Relaxed structures from a DFT study of these cases:
- an O vacancy with added NH near the interface of amorphous HfO2 on amorphous In2O3
- an O vacancy near the interface of amorphous HfO2 on amorphous In2O3

They can include metastable forms and reference structures, such as a clean host or a free molecule. Learned potentials proposed many of the starting structures, and made any amorphous part.

A periodic cell (HHf40In52NO157, charge +3, net moment 1 μB), relaxed in r2SCAN:
251
Lattice="11 0 0 0 11 0 0 0 26.2338" pbc="T T T"
O 10.878 9.476 0.015
Hf 7.716 8.137 0.212
O 5.849 9.477 0.246
Hf 5.568 5.484 0.336
O 9.527 7.164 0.306
O 1.076 0.788 0.549
O 10.971 4.548 0.451
In 1.837 5.615 0.503
In 9.794 0.195 0.625
O 3.874 6.443 0.567
O 7.725 0.869 0.728
O 2.705 3.638 0.981
O 2.715 9.57 1.184
In 0.75 2.805 1.268
In 5.749 0.343 1.381
In 4.372 8.303 1.401
O 3.791 1.24 1.58
O 6.469 7.212 1.648
O 8.637 9.363 1.677
O 9.896 1.955 1.866
In 10.653 8.369 1.905
In 7.933 2.883 2.031
O 5.577 4.602 2.11
O 1.462 7.192 2.087
In 2.129 0.156 2.455
O 6.114 2.015 2.635
In 4.192 3.05 2.688
O 1.078 5.059 2.866
O 8.258 4.771 2.955
O 0.197 10.21 3.055
O 1.385 2.043 3.212
O 5.601 10.171 3.224
In 6.505 5.94 3.443
O 4.256 7.536 3.4
In 7.46 9.191 3.35
In 10.125 5.392 3.567
O 10.053 7.51 3.761
In 10.303 1.473 3.891
In 2.455 6.476 3.859
O 8.266 2.058 4.102
O 3.514 4.508 4.164
O 7.175 7.569 4.501
O 2.65 10.597 4.502
In 6.343 0.978 4.563
O 4.352 2.001 4.646
In 1.598 3.646 4.632
O 10.482 3.499 4.654
In 4.221 9.091 4.845
O 7.865 10.462 4.944
In 0.764 9.607 5.031
O 2.232 8.087 5.29
O 6.423 4.997 5.406
In 8.292 3.608 5.53
O 9.24 5.506 5.637
O 1.335 5.602 5.587
O 10.691 0.507 5.673
In 8.955 7.537 5.668
In 4.8 3.708 5.821
In 3.185 0.885 6.136
O 6.698 2.381 6.241
O 5.076 10.69 6.173
O 1.822 2.576 6.411
O 10.339 8.932 6.479
O 4.605 7.899 6.619
In 8.965 10.595 6.662
In 10.784 4.976 6.968
In 2.642 6.76 7.016
In 6.018 6.327 7.127
O 4.183 5.192 7.243
O 7.554 7.88 7.185
O 9.648 3.153 7.404
In 0.319 1.608 7.508
O 4.199 2.33 7.47
O 1.848 10.905 7.604
In 5.695 9.323 7.845
In 5.987 1.352 7.882
O 1.558 5.036 8.149
O 7.38 10.743 8.116
O 10.038 6.458 8.277
O 10.09 0.149 8.393
In 2.96 3.621 8.534
O 7.275 5.135 8.602
O 1.667 7.729 8.565
In 0.354 9.317 8.556
O 4.665 10.922 9.016
In 8.239 7.187 9.085
O 5.928 7.674 9.118
O 1.485 2.173 9.341
In 8.723 3.543 9.333
In 2.619 0.345 9.601
O 6.593 2.325 9.649
In 0.66 6.111 9.665
O 9.545 8.884 9.688
In 8.608 10.825 10.001
O 10.441 4.406 10.061
O 4.033 4.149 10.192
In 6.021 4.436 10.165
O 1.3 9.992 10.451
O 9.306 1.825 10.643
In 5.49 0.813 10.832
O 6.626 10.07 10.998
In 0.381 2.877 11.071
In 5.606 7.985 11.148
O 7.892 7.36 11.183
O 7.821 4.265 11.305
O 3.521 7.408 11.29
O 3.544 1.135 11.362
O 0.453 7.133 11.431
O 1.707 4.646 11.584
O 5.716 5.882 11.695
In 9.691 8.283 11.786
In 1.958 8.608 11.864
In 3.664 5.384 11.965
O 8.982 10.304 12.095
In 8.383 2.648 12.452
O 6.63 1.283 12.559
O 0.933 1.587 12.737
In 7.632 5.902 12.699
O 10.25 3.674 12.904
In 0.238 5.493 12.888
In 2.976 2.3 13.043
O 4.501 3.655 13.127
H 6.157 1.815 13.221
O 5.77 8.53 13.19
In 7.149 10.087 13.237
In 10.511 0.005 13.293
O 0.169 9.039 13.276
O 9.501 6.754 13.365
O 3.031 9.079 13.597
O 9.26 1.548 14.028
O 7.142 3.331 14.171
O 1.61 3.9 14.247
O 4.006 6.042 14.199
O 3.668 1.051 14.577
Hf 0.111 2.652 14.633
O 6.809 5.905 14.594
O 0.823 6.455 14.664
Hf 4.444 8.058 14.719
O 8.673 9.107 14.683
Hf 5.4 4.308 14.842
In 2.241 10.49 14.846
N 6.852 0.325 15.054
O 0.508 0.558 15.143
Hf 10.354 7.887 15.061
Hf 2.414 5.479 15.527
Hf 7.958 2.218 15.693
O 9.66 3.627 15.676
O 1.073 8.85 15.788
O 6.03 8.312 15.88
O 3.602 3.857 15.954
O 3.781 9.785 16.137
Hf 4.879 0.674 16.191
O 5.91 2.622 16.323
O 9.269 6.489 16.252
O 3.212 7.229 16.286
Hf 7.15 6.821 16.428
Hf 8.19 10.073 16.431
O 9.213 0.819 16.587
O 0.907 2.484 16.621
O 5.692 5.372 16.727
O 10.153 9.273 16.826
Hf 9.404 4.737 17.334
O 6.339 10.735 17.328
Hf 0.136 0.829 17.449
O 1.736 5.078 17.379
O 8.056 3.225 17.543
Hf 2.337 8.566 17.486
O 3.638 1.208 17.635
Hf 2.587 3.16 17.686
O 7.893 8.392 17.67
O 1.516 10.421 17.907
Hf 6.252 4.005 18.033
O 7.668 5.64 18.243
O 0.721 7.522 18.184
O 4.416 3.456 18.585
O 10.633 4.478 18.821
Hf 9.988 8.61 18.846
O 8.557 10.368 18.776
O 1.517 1.703 18.978
O 10.099 1.588 19.052
Hf 6.619 9.707 19.054
O 3.251 9.09 19.231
Hf 2.962 0.195 19.406
Hf 1.24 5.845 19.401
O 5.902 7.885 19.39
O 3.173 6.341 19.548
O 2.162 3.926 19.664
O 5.045 10.811 19.815
O 9.083 7.213 19.895
O 6.162 4.476 20.104
Hf 0.257 2.95 20.167
Hf 7.176 6.41 20.231
O 10.533 9.9 20.269
Hf 8.972 0.588 20.43
Hf 4.077 7.686 20.548
O 7.247 1.793 20.595
Hf 4.126 3.668 20.556
O 0.523 7.423 20.68
O 3.683 1.702 20.804
O 7.229 10.218 21.01
O 0.315 4.911 21.215
O 1.957 10.742 21.212
O 8.471 5.128 21.282
O 9.612 2.476 21.36
Hf 5.668 0.77 21.525
O 5.514 6.651 21.518
Hf 7.494 3.481 21.832
Hf 0.875 9.099 21.764
Hf 9.928 6.524 21.864
O 1.123 2.464 22.007
O 3.231 4.731 22.004
O 7.84 7.568 22.005
O 2.813 8.054 22.066
O 5.412 2.834 22.152
O 9.345 0.108 22.373
O 10.04 8.515 22.665
O 4.286 10.897 22.702
Hf 2.502 1.046 22.825
Hf 8.069 9.543 22.875
Hf 1.348 4.427 23.037
O 6.493 4.769 23.201
O 0.669 6.439 23.243
Hf 10.263 1.76 23.293
Hf 6.528 6.785 23.401
O 6.809 0.305 23.485
O 8.252 2.78 23.524
Hf 4.483 4.38 23.629
O 6.178 8.815 23.62
O 0.838 0.557 23.806
O 3.034 2.802 23.818
O 1.187 9.003 23.85
O 9.226 6.258 23.919
O 10.805 3.62 24.043
O 4.598 6.413 23.999
Hf 2.655 7.293 24.03
O 2.523 5.206 24.538
Hf 5.05 10.287 24.515
Hf 10.49 7.846 24.708
O 8.587 8.992 24.799
O 3.159 0.391 24.866
O 9.38 1.096 25.02
O 3.555 8.886 24.952
Hf 7.453 1.754 25.088
In 9.406 4.697 25.315
O 6.911 6.54 25.44
O 4.997 3.872 25.528
O 5.504 1.114 25.556
O 1.299 7.345 25.643
Hf 1.802 10.053 25.573
In 3.587 2.214 25.862
O 7.847 3.571 26.179

A periodic cell (HHf40In52NO157, charge +3, net moment 1 μB), relaxed in r2SCAN:
251
Lattice="11 0 0 0 11 0 0 0 26.2338" pbc="T T T"
O 10.868 9.481 0.004
Hf 7.713 8.13 0.198
O 5.843 9.482 0.25
Hf 5.569 5.481 0.317
O 9.521 7.169 0.303
O 10.944 4.548 0.446
In 1.826 5.597 0.467
In 9.783 0.199 0.645
O 1.049 0.795 0.558
O 3.866 6.424 0.567
O 7.712 0.877 0.74
O 2.684 3.631 0.978
O 2.693 9.575 1.18
In 0.722 2.809 1.265
In 5.732 0.351 1.383
In 4.348 8.303 1.356
O 3.776 1.248 1.586
O 6.457 7.205 1.622
O 8.628 9.371 1.661
O 9.866 1.969 1.9
In 10.648 8.367 1.882
In 7.905 2.904 2.037
O 5.593 4.588 2.091
O 1.439 7.158 2.055
In 2.103 0.16 2.451
O 6.112 2.005 2.657
In 4.202 3.056 2.675
O 1.056 5.031 2.861
O 8.237 4.792 2.956
O 0.188 10.191 3.042
O 1.342 2.043 3.216
O 5.571 10.193 3.228
In 7.43 9.232 3.313
In 6.467 5.96 3.428
O 4.258 7.544 3.369
In 10.107 5.393 3.543
O 10.034 7.505 3.73
In 2.461 6.482 3.806
In 10.272 1.532 3.932
O 3.53 4.527 4.129
O 8.246 2.127 4.155
O 7.119 7.612 4.463
O 2.627 10.625 4.504
In 6.327 0.998 4.598
In 1.63 3.644 4.597
O 4.337 2.027 4.653
O 10.499 3.55 4.742
In 4.209 9.111 4.813
O 7.865 10.486 4.92
In 0.743 9.617 5.018
O 2.224 8.104 5.234
O 6.404 5.027 5.409
O 1.378 5.62 5.543
In 8.233 3.669 5.58
O 9.219 5.556 5.634
In 8.899 7.581 5.59
O 10.662 0.52 5.683
In 4.787 3.722 5.83
In 3.178 0.902 6.141
O 5.059 10.699 6.149
O 6.672 2.401 6.292
O 1.808 2.596 6.398
O 10.307 8.926 6.462
O 4.581 7.921 6.611
In 8.934 10.597 6.665
In 10.825 4.947 6.83
In 2.646 6.777 6.949
O 4.143 5.213 7.208
In 5.982 6.348 7.158
O 7.546 7.906 7.151
In 0.292 1.647 7.508
O 4.176 2.343 7.488
O 9.691 3.222 7.485
O 1.828 10.932 7.599
In 5.652 9.374 7.833
In 5.982 1.414 7.976
O 1.506 5.036 8.124
O 7.366 10.772 8.128
O 10.071 0.171 8.386
O 9.819 6.066 8.444
O 1.532 7.727 8.41
In 2.934 3.647 8.543
In 0.373 9.417 8.527
O 7.192 5.155 8.608
O 4.638 10.919 9.021
In 8.17 7.284 9.074
O 5.923 7.725 9.098
O 1.454 2.185 9.334
In 8.991 4.05 9.36
In 2.618 0.376 9.601
In 0.622 6.202 9.575
O 9.586 8.859 9.644
O 6.44 2.253 9.809
In 8.619 10.891 10.006
O 4.029 4.302 10.12
In 6.046 4.341 10.198
O 1.347 9.955 10.41
O 10.669 4.537 10.473
O 9.354 1.896 10.622
In 5.409 0.759 10.927
O 6.597 10.05 11.011
In 0.383 2.706 11.142
In 5.61 7.972 11.147
O 7.912 7.386 11.176
O 7.905 4.306 11.273
O 3.531 7.386 11.268
O 3.467 1.169 11.384
O 0.562 7.069 11.428
O 5.763 5.866 11.681
In 9.75 8.259 11.747
O 1.928 4.234 11.912
In 1.99 8.609 11.876
In 3.718 5.379 11.98
O 9 10.283 12.043
In 8.391 2.638 12.43
O 6.651 1.251 12.583
In 7.649 5.924 12.702
O 0.897 1.474 12.835
In 0.261 5.38 12.791
In 2.908 2.444 13.043
O 10.248 3.599 12.995
O 4.59 3.638 13.126
O 5.793 8.488 13.193
O 0.201 9.004 13.232
In 7.162 10.062 13.217
H 6.196 1.781 13.262
O 9.539 6.729 13.318
In 10.42 10.914 13.424
O 3.072 9.098 13.583
O 9.201 1.498 14.048
O 7.169 3.318 14.171
O 4.014 6.036 14.195
O 1.574 3.836 14.424
O 3.643 1.105 14.568
O 6.83 5.892 14.598
O 0.852 6.42 14.577
O 8.763 9.162 14.627
Hf 0.085 2.588 14.685
Hf 4.456 8.06 14.73
Hf 5.424 4.291 14.84
In 2.246 10.523 14.797
Hf 10.386 7.821 15.028
N 6.837 0.279 15.058
O 0.48 0.498 15.228
Hf 2.417 5.461 15.523
Hf 7.941 2.187 15.703
O 9.633 3.574 15.713
O 1.075 8.827 15.753
O 6.077 8.314 15.858
O 3.627 3.861 15.973
O 3.779 9.784 16.105
Hf 4.862 0.672 16.166
O 9.274 6.455 16.232
O 5.905 2.607 16.314
O 3.229 7.221 16.287
Hf 7.158 6.796 16.435
Hf 8.183 10.04 16.418
O 9.191 0.783 16.605
O 0.876 2.449 16.686
O 5.698 5.369 16.738
O 10.149 9.223 16.821
Hf 9.394 4.704 17.345
O 6.328 10.719 17.326
O 1.735 5.066 17.378
Hf 0.118 0.788 17.478
Hf 2.328 8.56 17.46
O 3.622 1.185 17.628
O 8.036 3.198 17.569
Hf 2.581 3.138 17.678
O 7.901 8.369 17.67
O 1.508 10.394 17.925
Hf 6.241 3.991 18.038
O 0.73 7.501 18.173
O 7.673 5.623 18.25
O 4.414 3.417 18.591
O 10.63 4.464 18.828
Hf 9.994 8.589 18.844
O 8.556 10.345 18.784
O 1.51 1.667 19.013
Hf 6.615 9.698 19.047
O 10.078 1.583 19.065
O 3.253 9.063 19.212
Hf 2.957 0.175 19.403
Hf 1.244 5.825 19.388
O 5.902 7.872 19.385
O 3.184 6.296 19.566
O 2.155 3.903 19.658
O 5.038 10.796 19.819
O 9.084 7.197 19.897
O 6.152 4.468 20.105
Hf 0.251 2.932 20.168
Hf 7.173 6.399 20.226
O 10.536 9.891 20.265
Hf 8.962 0.576 20.436
Hf 4.074 7.67 20.535
O 7.241 1.785 20.603
Hf 4.117 3.658 20.552
O 0.52 7.412 20.663
O 3.683 1.688 20.811
O 7.22 10.214 21.014
O 0.314 4.899 21.216
O 1.963 10.722 21.219
O 8.464 5.119 21.285
O 9.604 2.467 21.374
Hf 5.657 0.764 21.52
O 5.51 6.641 21.517
Hf 7.491 3.471 21.837
Hf 0.873 9.083 21.752
Hf 9.928 6.512 21.854
O 1.116 2.448 22.012
O 3.223 4.72 22.007
O 7.834 7.563 22.001
O 2.815 8.041 22.059
O 5.407 2.83 22.155
O 9.342 0.097 22.38
O 10.037 8.504 22.657
O 4.285 10.891 22.709
Hf 2.498 1.035 22.823
Hf 8.063 9.533 22.87
Hf 1.344 4.417 23.031
O 6.49 4.761 23.206
O 0.671 6.436 23.234
Hf 10.26 1.749 23.3
Hf 6.519 6.78 23.388
O 6.807 0.3 23.499
O 8.251 2.784 23.538
Hf 4.481 4.368 23.622
O 6.173 8.808 23.629
O 0.837 0.549 23.821
O 3.028 2.793 23.817
O 1.186 8.998 23.84
O 9.23 6.249 23.913
O 10.806 3.609 24.046
O 4.593 6.402 24.003
Hf 2.652 7.288 24.02
O 2.514 5.2 24.537
Hf 5.048 10.285 24.517
Hf 10.485 7.839 24.697
O 8.586 8.984 24.791
O 3.155 0.385 24.872
O 9.376 1.097 25.034
O 3.549 8.877 24.962
Hf 7.446 1.746 25.091
In 9.387 4.677 25.294
O 6.915 6.531 25.425
O 4.984 3.864 25.526
O 5.494 1.114 25.563
O 1.292 7.344 25.634
Hf 1.785 10.053 25.558
In 3.571 2.212 25.859
O 7.826 3.574 26.183

A periodic cell (HHf40In52NO157, charge +3, net moment 1 μB), relaxed in r2SCAN:
251
Lattice="11 0 0 0 11 0 0 0 26.2338" pbc="T T T"
O 10.891 9.486 0.027
Hf 7.721 8.151 0.22
Hf 5.571 5.499 0.329
O 9.533 7.179 0.318
O 5.862 9.492 0.254
O 10.968 4.548 0.456
In 1.837 5.613 0.511
In 9.799 0.202 0.633
O 1.085 0.797 0.556
O 3.874 6.454 0.566
O 7.733 0.878 0.731
O 2.707 3.643 0.986
O 2.724 9.577 1.205
In 0.75 2.81 1.274
In 5.755 0.355 1.385
In 4.383 8.31 1.405
O 3.794 1.25 1.586
O 6.464 7.226 1.649
O 8.642 9.371 1.689
O 9.899 1.959 1.879
In 10.655 8.374 1.915
In 7.937 2.893 2.029
O 5.578 4.613 2.103
O 1.465 7.194 2.091
In 2.134 0.167 2.47
O 6.118 2.026 2.64
In 4.199 3.062 2.689
O 8.259 4.786 2.94
O 1.08 5.059 2.869
O 0.202 10.214 3.059
O 1.383 2.047 3.22
O 5.595 10.178 3.226
In 6.505 5.948 3.44
O 4.258 7.54 3.404
In 7.455 9.203 3.355
In 10.125 5.39 3.563
O 10.075 7.508 3.773
In 10.3 1.486 3.907
In 2.457 6.481 3.862
O 8.267 2.08 4.109
O 3.519 4.519 4.164
O 7.188 7.573 4.496
O 2.645 10.604 4.512
In 6.337 0.99 4.566
O 4.34 2.012 4.647
In 1.612 3.645 4.634
O 10.495 3.508 4.677
In 4.215 9.1 4.844
O 7.869 10.484 4.933
In 0.759 9.604 5.032
O 2.228 8.089 5.292
O 6.412 5.011 5.403
In 8.277 3.616 5.544
O 9.231 5.502 5.627
O 1.348 5.6 5.591
O 10.689 0.507 5.68
In 8.965 7.533 5.67
In 4.794 3.719 5.827
In 3.18 0.89 6.145
O 6.679 2.396 6.236
O 5.072 10.703 6.171
O 1.811 2.583 6.427
O 10.343 8.931 6.484
O 4.598 7.915 6.613
In 8.963 10.585 6.661
In 10.786 4.945 6.938
In 2.633 6.761 7.021
In 6.008 6.348 7.112
O 7.558 7.895 7.175
O 4.175 5.201 7.256
O 9.639 3.143 7.417
In 0.31 1.596 7.52
O 4.192 2.339 7.469
O 1.853 10.907 7.617
In 5.693 9.344 7.841
In 5.982 1.36 7.879
O 7.379 10.756 8.091
O 1.533 5.022 8.159
O 10.022 6.43 8.238
O 10.089 0.13 8.401
In 2.925 3.6 8.526
O 7.271 5.143 8.588
O 1.648 7.711 8.572
In 0.358 9.317 8.572
O 4.674 10.95 9.026
In 8.242 7.172 9.062
O 5.904 7.661 9.075
In 8.699 3.529 9.345
O 1.462 2.161 9.357
In 2.628 0.341 9.62
O 6.604 2.371 9.61
In 0.601 6.103 9.649
O 9.541 8.857 9.694
In 8.605 10.816 10
O 10.393 4.415 10.123
In 6.01 4.455 10.134
O 4.021 4.107 10.192
O 1.314 9.976 10.458
O 9.287 1.819 10.639
In 5.529 0.851 10.854
O 6.654 10.078 10.906
In 0.321 2.823 11.084
In 5.66 8.018 11.092
O 7.855 7.297 11.154
O 7.766 4.245 11.337
O 3.541 7.476 11.275
O 3.549 1.133 11.369
O 0.42 7.119 11.43
O 1.666 4.636 11.576
O 5.643 5.873 11.679
In 3.574 5.438 11.812
In 9.63 8.259 11.796
In 1.933 8.598 11.891
O 8.978 10.285 12.096
In 8.299 2.598 12.47
O 6.591 1.34 12.576
O 0.875 1.502 12.723
In 7.555 5.859 12.728
In 0.136 5.465 12.839
O 10.227 3.618 12.921
H 5.431 2.577 12.972
In 2.917 2.196 13.082
O 5.84 8.614 13.105
O 4.745 3.28 13.164
In 7.102 10.275 13.199
O 0.169 8.98 13.29
O 9.411 6.734 13.357
In 10.46 10.936 13.372
O 3.076 8.886 13.657
O 3.892 5.736 14.026
O 9.228 1.531 14.058
O 1.681 3.742 14.186
O 7.256 3.585 14.284
O 6.441 6.155 14.501
Hf 4.609 7.712 14.458
O 3.639 0.94 14.584
Hf 0.112 2.59 14.636
O 0.706 6.31 14.682
O 8.715 9.174 14.69
In 2.257 10.35 14.835
Hf 5.391 4.29 14.925
N 6.849 0.353 15.111
Hf 10.317 7.857 15.079
O 0.534 0.498 15.156
Hf 2.351 5.411 15.493
Hf 7.955 2.235 15.694
O 9.728 3.614 15.715
O 1.039 8.794 15.808
O 3.604 3.815 15.948
O 5.812 8.285 15.876
O 3.218 7.177 16.097
Hf 4.857 0.632 16.216
O 9.124 6.461 16.169
O 5.92 2.634 16.333
Hf 7.068 6.878 16.45
O 3.644 9.911 16.382
Hf 8.219 10.104 16.451
O 9.254 0.833 16.612
O 0.965 2.454 16.608
O 5.715 5.339 16.734
O 10.086 9.097 16.886
Hf 9.396 4.759 17.32
O 1.775 5.058 17.379
Hf 2.427 8.544 17.399
O 6.368 10.788 17.369
Hf 0.164 0.839 17.48
O 8.083 3.231 17.553
O 7.705 8.44 17.586
O 3.659 1.244 17.695
Hf 2.612 3.129 17.706
O 1.372 10.309 18.044
Hf 6.29 4.001 18.077
O 0.799 7.457 18.154
O 7.655 5.667 18.256
O 4.436 3.51 18.589
O 10.644 4.497 18.799
O 8.633 10.303 18.801
O 1.518 1.683 18.99
Hf 10.229 8.64 18.977
O 10.098 1.606 19.06
Hf 6.656 9.698 19.056
O 3.253 9.042 19.211
Hf 2.964 0.155 19.401
Hf 1.28 5.839 19.375
O 5.905 7.888 19.409
O 3.221 6.29 19.59
O 2.168 3.906 19.667
O 5.042 10.766 19.836
O 9.086 7.306 19.868
O 6.192 4.484 20.13
Hf 0.257 2.968 20.16
Hf 7.199 6.44 20.242
Hf 8.988 0.587 20.442
O 10.579 9.994 20.399
O 7.254 1.809 20.59
Hf 4.137 3.681 20.559
O 0.505 7.527 20.617
Hf 4.088 7.688 20.554
O 3.712 1.705 20.786
O 7.248 10.237 21.017
O 0.335 4.962 21.192
O 2.023 10.737 21.233
O 8.503 5.158 21.277
O 9.62 2.501 21.365
Hf 5.673 0.779 21.509
O 5.537 6.665 21.534
Hf 7.513 3.501 21.827
Hf 0.921 9.134 21.829
Hf 9.942 6.569 21.863
O 1.138 2.493 21.998
O 3.246 4.74 22.011
O 7.867 7.585 22.016
O 2.828 8.058 22.085
O 5.424 2.85 22.156
O 9.314 0.155 22.407
O 10.058 8.547 22.694
O 4.308 10.929 22.72
Hf 2.523 1.073 22.824
Hf 8.077 9.569 22.892
Hf 1.359 4.459 23.021
O 6.516 4.784 23.203
O 0.696 6.483 23.206
Hf 10.275 1.785 23.295
Hf 6.544 6.799 23.407
O 6.822 0.312 23.511
O 8.26 2.8 23.529
Hf 4.503 4.386 23.627
O 6.187 8.827 23.628
O 0.845 0.559 23.765
O 3.053 2.815 23.824
O 9.256 6.276 23.922
O 1.212 9.014 23.891
O 10.819 3.651 24.031
O 4.618 6.417 24.019
Hf 2.675 7.301 24.054
O 2.525 5.219 24.534
Hf 5.064 10.305 24.523
Hf 10.498 7.864 24.726
O 8.595 9.013 24.817
O 3.161 0.404 24.874
O 9.407 1.136 25.038
O 3.573 8.896 24.979
Hf 7.466 1.764 25.088
In 9.41 4.702 25.311
O 6.931 6.548 25.446
O 5.004 3.883 25.53
O 5.511 1.131 25.567
O 1.297 7.331 25.649
Hf 1.823 10.067 25.603
In 3.596 2.227 25.867
O 7.85 3.584 26.182

A periodic cell (HHf40In52NO157, charge +4), relaxed in r2SCAN:
251
Lattice="11 0 0 0 11 0 0 0 26.2338" pbc="T T T"
Hf 7.687 8.156 0.208
Hf 5.706 5.404 0.322
O 9.509 7.178 0.257
O 5.79 9.447 0.292
O 10.95 4.605 0.436
In 1.828 5.67 0.477
O 3.97 6.353 0.486
In 9.775 0.255 0.644
O 1.019 0.858 0.571
O 7.677 0.933 0.751
O 2.687 3.676 0.987
O 2.724 9.698 1.1
In 4.185 8.247 1.262
In 5.691 0.324 1.415
In 0.724 2.917 1.397
O 3.754 1.277 1.603
O 6.615 7.079 1.604
O 8.646 9.395 1.638
In 10.749 8.321 1.838
O 9.867 2.009 1.922
In 7.877 2.859 2.043
O 1.552 7.218 2.004
O 5.621 4.542 2.111
In 2.093 0.163 2.449
O 6.089 1.977 2.693
In 4.203 3.049 2.693
O 0.981 4.726 2.912
O 0.198 10.157 3.052
O 8.207 4.661 3.188
O 1.321 1.947 3.3
O 4.321 7.449 3.295
In 7.493 9.201 3.304
O 5.628 10.179 3.283
In 6.348 6.006 3.428
In 10.136 5.364 3.559
In 2.4 6.398 3.689
O 10.01 7.469 3.682
In 10.278 1.454 3.949
O 8.245 1.954 4.122
O 3.524 4.495 4.15
O 7.091 7.611 4.489
O 2.69 10.549 4.491
In 6.353 0.924 4.614
In 1.611 3.578 4.626
O 4.356 1.977 4.676
In 4.269 9.026 4.756
O 10.429 3.459 4.908
In 0.808 9.545 4.984
O 7.905 10.373 4.982
O 2.293 8.02 5.168
In 8.176 3.703 5.3
O 6.351 5.021 5.366
O 1.332 5.589 5.507
In 8.906 7.585 5.562
O 10.743 0.466 5.711
O 9.193 5.562 5.692
In 4.794 3.663 5.831
In 3.235 0.834 6.123
O 5.115 10.66 6.165
O 6.726 2.429 6.282
O 1.909 2.558 6.436
O 10.372 8.864 6.451
O 4.633 7.882 6.612
In 9.025 10.57 6.668
In 10.805 4.847 6.796
In 2.676 6.693 6.853
In 6.036 6.32 7.052
O 4.186 5.164 7.224
O 7.552 7.904 7.166
In 0.372 1.603 7.513
O 4.262 2.259 7.53
O 1.916 10.859 7.592
O 9.859 3.146 7.672
In 5.742 9.366 7.774
In 6.102 1.419 7.993
O 1.53 4.949 8.074
O 7.457 10.78 8.142
O 10.184 0.095 8.407
O 1.633 7.663 8.357
In 2.987 3.591 8.495
O 9.85 6.019 8.537
In 0.46 9.338 8.462
O 7.215 5.263 8.613
In 8.176 7.29 9.091
O 4.758 10.877 9.114
O 6.02 7.86 9.205
O 1.576 2.091 9.343
In 9.136 4.099 9.374
In 0.738 6.156 9.514
In 2.709 0.275 9.569
O 9.656 8.752 9.58
O 6.51 2.27 9.888
In 8.751 10.912 9.987
O 4.088 4.196 10.118
In 6.111 4.339 10.118
O 1.453 9.84 10.376
O 9.488 1.879 10.588
O 10.836 4.501 10.558
In 5.388 0.835 10.96
In 0.522 2.59 11.108
In 5.463 7.725 11.139
O 8.026 4.35 11.213
O 6.961 10.656 11.227
O 3.468 7.152 11.268
O 0.709 6.992 11.383
O 7.874 7.609 11.368
O 3.469 1.075 11.462
In 9.983 8.167 11.622
O 5.817 5.713 11.729
In 2.091 8.563 11.893
O 9.321 10.147 11.928
O 2.012 4.028 11.989
In 3.754 5.179 11.993
In 8.563 2.625 12.295
In 0.314 5.273 12.671
In 7.725 5.911 12.702
O 0.857 1.406 12.884
In 7.506 9.47 12.898
O 10.281 3.535 13.038
In 2.89 2.32 13.138
O 5.747 8.402 13.071
O 4.626 3.485 13.205
O 9.643 6.685 13.221
O 0.347 8.942 13.235
H 6.15 2.888 13.345
In 10.404 10.816 13.528
O 3.183 9.103 13.563
O 7.036 3.078 13.764
O 9.014 1.386 13.97
O 4.093 5.991 14.217
O 5.987 0.519 14.276
O 0.966 6.326 14.404
O 1.612 3.752 14.506
N 7.075 10.958 14.484
O 7.009 5.673 14.643
O 3.393 1.066 14.729
Hf 0.126 2.547 14.717
O 8.998 9.169 14.704
Hf 4.481 8.095 14.78
Hf 5.327 4.384 14.919
Hf 10.588 7.739 14.927
In 2.15 10.364 14.856
O 0.412 0.479 15.273
O 9.534 3.608 15.585
Hf 2.417 5.477 15.551
Hf 7.99 2.294 15.663
O 6.274 8.337 15.651
O 1.121 8.725 15.754
O 3.639 3.913 16.016
O 3.857 9.761 16.096
Hf 4.714 0.703 16.245
O 5.946 2.631 16.162
O 9.374 6.477 16.194
O 3.303 7.208 16.299
Hf 7.269 6.815 16.422
Hf 8.226 10.036 16.491
O 9.027 0.917 16.566
O 0.723 2.47 16.735
O 5.712 5.459 16.75
O 10.145 9.755 17.184
O 6.308 10.759 17.172
Hf 9.411 4.719 17.315
O 1.618 5.087 17.332
Hf 0.027 0.693 17.534
O 8.006 3.263 17.522
Hf 2.263 8.523 17.462
O 7.974 8.366 17.637
O 3.551 1.275 17.654
Hf 2.459 3.15 17.718
O 1.611 10.439 17.86
Hf 6.222 4.059 18.058
O 0.631 7.521 18.143
O 7.721 5.66 18.214
O 4.367 3.487 18.553
O 10.566 4.489 18.836
O 8.336 10.448 18.84
Hf 9.976 8.65 18.904
O 1.428 1.673 19.025
Hf 6.461 9.814 19.039
O 9.993 1.602 19.071
O 3.245 9.116 19.202
O 5.861 7.945 19.333
Hf 2.88 0.196 19.44
Hf 1.15 5.867 19.405
O 3.075 6.383 19.459
O 2.086 3.937 19.628
O 4.972 10.958 19.766
O 9.007 7.262 19.931
O 6.112 4.542 20.061
Hf 0.167 2.954 20.181
Hf 7.131 6.484 20.222
O 10.479 9.993 20.26
Hf 8.842 0.65 20.452
Hf 4.07 3.695 20.538
Hf 4.001 7.694 20.5
O 7.156 1.873 20.602
O 0.432 7.493 20.611
O 3.596 1.753 20.83
O 7.071 10.278 21.048
O 0.256 4.952 21.193
O 1.902 10.771 21.221
O 8.401 5.18 21.28
O 9.521 2.535 21.379
Hf 5.589 0.837 21.55
O 5.455 6.7 21.456
Hf 0.815 9.136 21.756
Hf 7.43 3.546 21.862
Hf 9.859 6.567 21.863
O 1.04 2.499 22.004
O 3.16 4.771 21.951
O 7.759 7.625 22.01
O 2.741 8.1 22
O 5.341 2.906 22.141
O 9.251 0.165 22.384
O 9.976 8.565 22.635
O 4.22 10.933 22.703
Hf 2.435 1.102 22.831
Hf 7.995 9.592 22.885
Hf 1.286 4.469 23.024
O 6.412 4.842 23.181
O 0.654 6.511 23.17
Hf 10.183 1.816 23.317
Hf 6.413 6.86 23.37
O 6.733 0.391 23.517
O 8.17 2.851 23.559
Hf 4.4 4.44 23.613
O 6.114 8.887 23.63
O 0.766 0.622 23.826
O 2.954 2.863 23.8
O 1.139 9.076 23.814
O 9.231 6.3 23.897
O 4.49 6.489 23.882
O 10.732 3.687 24.021
Hf 2.581 7.348 23.98
O 2.47 5.256 24.509
Hf 4.983 10.337 24.529
Hf 10.443 7.905 24.681
O 3.105 0.467 24.842
O 8.546 9.038 24.784
O 3.493 8.931 24.941
O 9.303 1.172 25.047
Hf 7.369 1.812 25.112
In 9.374 4.781 25.344
O 6.871 6.595 25.364
O 4.986 3.862 25.47
Hf 1.732 10.143 25.548
O 5.444 1.118 25.612
O 1.252 7.387 25.593
In 3.526 2.261 25.873
O 7.738 3.712 26.23
O 10.84 9.525 26.225
